Relaxed structures: CdSe/CdTe on CdSe0.5Te0.5(001)

Each layer is strained to the substrate's lattice, and an alloy is one quasirandom cell.

Bulk CdTe, strained in its (001) plane (CdTe), relaxed in r2SCAN+rVV10:
{"group": "I-4m2", "cell": {"a": 4.47, "c": 6.801}, "sites": [["Cd", "2d", 0, 0.5, 0.75], ["Te", "2b", 0, 0, 0.5]]}

A superlattice of the two layers (12 Cd, 6 Se and 6 Te atoms), relaxed in r2SCAN:
24
Lattice="4.4703 0 0 0 4.4703 0 0 0 37.7694" pbc="T T T"
Cd 0 0 0.769
Se 2.235 0 2.227
Cd 2.235 2.235 3.675
Se 0 2.235 5.118
Cd 0 0 6.563
Se 2.235 0 8.009
Cd 2.235 2.235 9.456
Se 0 2.235 10.904
Cd 0 0 12.353
Se 2.235 0 13.803
Cd 2.235 2.235 15.254
Se 0 2.235 16.71
Cd 0 0 18.174
Te 2.235 0 19.868
Cd 2.235 2.235 21.567
Te 0 2.235 23.268
Cd 0 0 24.969
Te 2.235 0 26.669
Cd 2.235 2.235 28.369
Te 0 2.235 30.066
Cd 0 0 31.763
Te 2.235 0 33.459
Cd 2.235 2.235 35.155
Te 0 2.235 36.845
